Relaxed crystal structures

Rb3Lu2(AsO4)3 (C2/c), relaxed in r2SCAN:
{"group": "C2/c", "cell": {"a": 13.907, "b": 13.752, "c": 6.993, "beta": 113.25}, "sites": [["Rb", "4a", 0, 0, 0], ["Rb", "4e", 0, 0.2274, 0.25], ["Rb", "4e", 0, 0.4856, 0.25], ["Lu", "8f", 0.2355, 0.3437, 0.1599], ["As", "4e", 0, 0.7525, 0.25], ["As", "8f", 0.2457, 0.398, 0.6371], ["O", "8f", 0.0652, 0.32, 0.9576], ["O", "8f", 0.0893, 0.1756, 0.709], ["O", "8f", 0.1386, 0.0748, 0.3628], ["O", "8f", 0.184, 0.5028, 0.6473], ["O", "8f", 0.1774, 0.3377, 0.4131], ["O", "8f", 0.2454, 0.1746, 0.1547]]}

CsHfO(AsO4) (Pna21), relaxed in r2SCAN:
{"group": "Pna2_1", "cell": {"a": 13.924, "b": 6.99, "c": 11.264}, "sites": [["Cs", "4a", 0.3823, 0.783, 0.668], ["Cs", "4a", 0.1095, 0.6899, 0.9197], ["Hf", "4a", 0.3723, 0.4995, -0.0117], ["Hf", "4a", 0.2461, 0.2554, 0.7396], ["As", "4a", 0.4991, 0.3341, 0.7383], ["As", "4a", 0.1771, 0.5031, 0.4864], ["O", "4a", 0.4861, 0.4834, 0.8543], ["O", "4a", 0.5129, 0.4625, 0.6127], ["O", "4a", 0.3987, 0.2015, 0.7178], ["O", "4a", 0.5968, 0.1942, 0.7617], ["O", "4a", 0.2198, 0.9592, 0.3576], ["O", "4a", 0.2226, 0.0555, 0.6115], ["O", "4a", 0.1107, 0.3072, 0.4555], ["O", "4a", 0.1091, 0.698, 0.5142], ["O", "4a", 0.2508, 0.5408, 0.3692], ["O", "4a", 0.2489, 0.4627, 0.6043]]}

Rb3Lu2(AsO4)3 (P-1), relaxed in r2SCAN:
{"group": "P-1", "cell": {"a": 6.983, "b": 9.778, "c": 18.853, "alpha": 84.47, "beta": 85.63, "gamma": 73.21}, "sites": [["Rb", "2i", 0.1018, 0.2895, 0.1342], ["Rb", "2i", 0.2466, 0.4941, 0.2626], ["Rb", "2i", 0.2479, 0.0146, 0.0027], ["Rb", "2i", 0.2594, 0.9873, 0.4906], ["Rb", "2i", 0.2752, 0.4567, 0.7539], ["Rb", "2i", 0.3735, 0.7396, 0.3636], ["Lu", "2i", 0.0061, 0.0874, 0.8022], ["Lu", "2i", 0.1284, 0.6065, 0.5419], ["Lu", "2i", 0.3806, 0.3943, 0.9623], ["Lu", "2i", 0.4562, 0.923, 0.6973], ["As", "2i", 0.0229, 0.1544, 0.3232], ["As", "2i", 0.0699, 0.6583, 0.0743], ["As", "2i", 0.1307, 0.2493, 0.622], ["As", "2i", 0.3776, 0.7462, 0.871], ["As", "2i", 0.4381, 0.3521, 0.4285], ["As", "2i", 0.4482, 0.8686, 0.1726], ["O", "2i", 0.0099, 0.7574, 0.4464], ["O", "2i", 0.0105, 0.2348, 0.7023], ["O", "2i", 0.0172, 0.5771, 0.151], ["O", "2i", 0.0251, 0.3085, 0.2795], ["O", "2i", 0.0541, 0.8291, 0.0891], ["O", "2i", 0.0557, 0.8153, 0.591], ["O", "2i", 0.0942, 0.3443, 0.9868], ["O", "2i", 0.1298, 0.9258, 0.7149], ["O", "2i", 0.1672, 0.8856, 0.8733], ["O", "2i", 0.1825, 0.4087, 0.6147], ["O", "2i", 0.1948, 0.4355, 0.4568], ["O", "2i", 0.2456, 0.0091, 0.1572], ["O", "2i", 0.2524, 0.0333, 0.321], ["O", "2i", 0.3058, 0.5744, 0.0391], ["O", "2i", 0.3295, 0.5837, 0.8799], ["O", "2i", 0.3349, 0.7543, 0.2182], ["O", "2i", 0.3435, 0.1109, 0.6181], ["O", "2i", 0.3736, 0.0911, 0.782], ["O", "2i", 0.4066, 0.6668, 0.5042], ["O", "2i", 0.4411, 0.2022, 0.9036], ["O", "2i", 0.4441, 0.191, 0.4009], ["O", "2i", 0.4705, 0.5551, 0.6371], ["O", "2i", 0.4845, 0.2485, 0.0591], ["O", "2i", 0.4945, 0.2381, 0.2084]]}

Rb3Lu2(AsO4)3 (C2), relaxed in r2SCAN:
{"group": "C2", "cell": {"a": 13.962, "b": 13.775, "c": 6.964, "beta": 114.04}, "sites": [["Rb", "4c", 0.0231, 0.016, 0.7737], ["Rb", "2a", 0, 0.239, 0], ["Rb", "2b", 0, 0.7848, 0.5], ["Rb", "2a", 0, 0.4923, 0], ["Rb", "2b", 0, 0.5157, 0.5], ["Lu", "4c", 0.7417, 0.1541, 0.4413], ["Lu", "4c", 0.7624, 0.34, 0.0955], ["As", "2a", 0, 0.7544, 0], ["As", "2b", 0, 0.2541, 0.5], ["As", "4c", 0.7427, 0.1062, 0.8783], ["As", "4c", 0.2499, 0.9027, 0.6012], ["O", "4c", 0.0652, 0.3266, 0.7099], ["O", "4c", 0.9303, 0.6826, 0.7918], ["O", "4c", 0.0862, 0.1816, 0.456], ["O", "4c", 0.9127, 0.8271, 0.0467], ["O", "4c", 0.6578, 0.161, 0.6582], ["O", "4c", 0.8474, 0.096, 0.8189], ["O", "4c", 0.7635, 0.1727, 0.1006], ["O", "4c", 0.7011, 0.9949, 0.9109], ["O", "4c", 0.1318, 0.9413, 0.5656], ["O", "4c", 0.307, 0.8382, 0.8268], ["O", "4c", 0.2464, 0.8239, 0.4059], ["O", "4c", 0.3222, 0.0024, 0.6072]]}

Rb3Lu2(AsO4)3 (Ia-3d), relaxed in r2SCAN:
{"group": "Ia-3d", "cell": {"a": 13.398}, "sites": [["Rb", "24c", 0.125, 0, 0.25], ["Lu", "16a", 0, 0, 0], ["As", "24d", 0.375, 0, 0.25], ["O", "96h", -0.0502, 0.0383, 0.1549]]}

Rb3Lu2(AsO4)3 (C2/c), relaxed in r2SCAN:
{"group": "C2/c", "cell": {"a": 16.701, "b": 9.8, "c": 9.885, "beta": 124.26}, "sites": [["Rb", "4d", 0.25, 0.25, 0.5], ["Rb", "8f", 0.8279, 0.0812, 0.7564], ["Lu", "8f", 0.095, 0.2546, 0.045], ["As", "4e", 0, 0.049, 0.25], ["As", "8f", 0.3512, 0.0943, 0.2403], ["O", "8f", 0.1474, 0.4258, 0.2248], ["O", "8f", 0.4295, 0.4455, 0.0865], ["O", "8f", 0.2494, 0.1617, 0.2148], ["O", "8f", 0.3483, 0.1238, 0.0696], ["O", "8f", 0.4472, 0.1784, 0.3967], ["O", "8f", 0.0702, 0.148, 0.218]]}

Rb3Lu2(AsO4)3 (R-3c), relaxed in r2SCAN:
{"group": "R-3c", "cell": {"a": 9.93, "c": 23.752}, "sites": [["Rb", "18e", 0.6466, 0, 0.25], ["Lu", "12c", 0, 0, 0.1493], ["As", "18e", 0.2954, 0, 0.25], ["O", "36f", 0.175, 0.9661, 0.1947], ["O", "36f", 0.1939, 0.1776, 0.0955]]}
